Relaxed crystal structures

DyAuSi (P-6m2), relaxed in r2SCAN:
{"group": "P-6m2", "cell": {"a": 4.225, "c": 3.99}, "sites": [["Dy", "1b", 0, 0, 0.5], ["Au", "1c", "1/3", "2/3", 0], ["Si", "1e", "2/3", "1/3", 0]]}

SrAlSi (P-6m2), relaxed in r2SCAN:
{"group": "P-6m2", "cell": {"a": 4.254, "c": 4.761}, "sites": [["Sr", "1b", 0, 0, 0.5], ["Al", "1c", "1/3", "2/3", 0], ["Si", "1e", "2/3", "1/3", 0]]}

LaCdSi (P-6m2), relaxed in r2SCAN:
{"group": "P-6m2", "cell": {"a": 4.446, "c": 4.417}, "sites": [["La", "1b", 0, 0, 0.5], ["Cd", "1c", "1/3", "2/3", 0], ["Si", "1e", "2/3", "1/3", 0]]}

ThCuSi (P63/mmc), relaxed in r2SCAN:
{"group": "P6_3/mmc", "cell": {"a": 4.103, "c": 8.33}, "sites": [["Th", "2a", 0, 0, 0], ["Cu", "2c", "1/3", "2/3", 0.25], ["Si", "2d", "1/3", "2/3", 0.75]]}

PaBeSi (P63/mmc), relaxed in r2SCAN:
{"group": "P6_3/mmc", "cell": {"a": 3.814, "c": 8.196}, "sites": [["Pa", "2a", 0, 0, 0], ["Be", "2c", "1/3", "2/3", 0.25], ["Si", "2d", "1/3", "2/3", 0.75]]}

ThAgSi (P-6m2), relaxed in r2SCAN:
{"group": "P-6m2", "cell": {"a": 4.33, "c": 4.148}, "sites": [["Th", "1b", 0, 0, 0.5], ["Ag", "1c", "1/3", "2/3", 0], ["Si", "1e", "2/3", "1/3", 0]]}

ThAgSi (P63/mmc), relaxed in r2SCAN:
{"group": "P6_3/mmc", "cell": {"a": 4.348, "c": 8.195}, "sites": [["Th", "2a", 0, 0, 0], ["Ag", "2c", "1/3", "2/3", 0.25], ["Si", "2d", "1/3", "2/3", 0.75]]}

ThAuSi (P63/mmc), relaxed in r2SCAN:
{"group": "P6_3/mmc", "cell": {"a": 4.274, "c": 8.449}, "sites": [["Th", "2a", 0, 0, 0], ["Au", "2c", "1/3", "2/3", 0.25], ["Si", "2d", "1/3", "2/3", 0.75]]}

LaBeSi (P63/mmc), relaxed in r2SCAN:
{"group": "P6_3/mmc", "cell": {"a": 4.007, "c": 8.853}, "sites": [["La", "2a", 0, 0, 0], ["Be", "2c", "1/3", "2/3", 0.25], ["Si", "2d", "1/3", "2/3", 0.75]]}

PaAuSi (P-6m2), relaxed in r2SCAN:
{"group": "P-6m2", "cell": {"a": 4.192, "c": 4.032}, "sites": [["Pa", "1b", 0, 0, 0.5], ["Au", "1c", "1/3", "2/3", 0], ["Si", "1e", "2/3", "1/3", 0]]}

PaPtSi (P-6m2), relaxed in PBE:
{"group": "P-6m2", "cell": {"a": 4.238, "c": 3.78}, "sites": [["Pa", "1b", 0, 0, 0.5], ["Pt", "1c", "1/3", "2/3", 0], ["Si", "1e", "2/3", "1/3", 0]]}

PaPtSi (P-6m2), relaxed in r2SCAN:
{"group": "P-6m2", "cell": {"a": 4.205, "c": 3.817}, "sites": [["Pa", "1b", 0, 0, 0.5], ["Pt", "1c", "1/3", "2/3", 0], ["Si", "1e", "2/3", "1/3", 0]]}

PaPtSi (P3m1), relaxed in r2SCAN:
{"group": "P3m1", "cell": {"a": 4.198, "c": 3.833}, "sites": [["Pa", "1a", 0, 0, 0], ["Pt", "1b", "1/3", "2/3", 0.4644], ["Si", "1c", "2/3", "1/3", 0.5243]]}
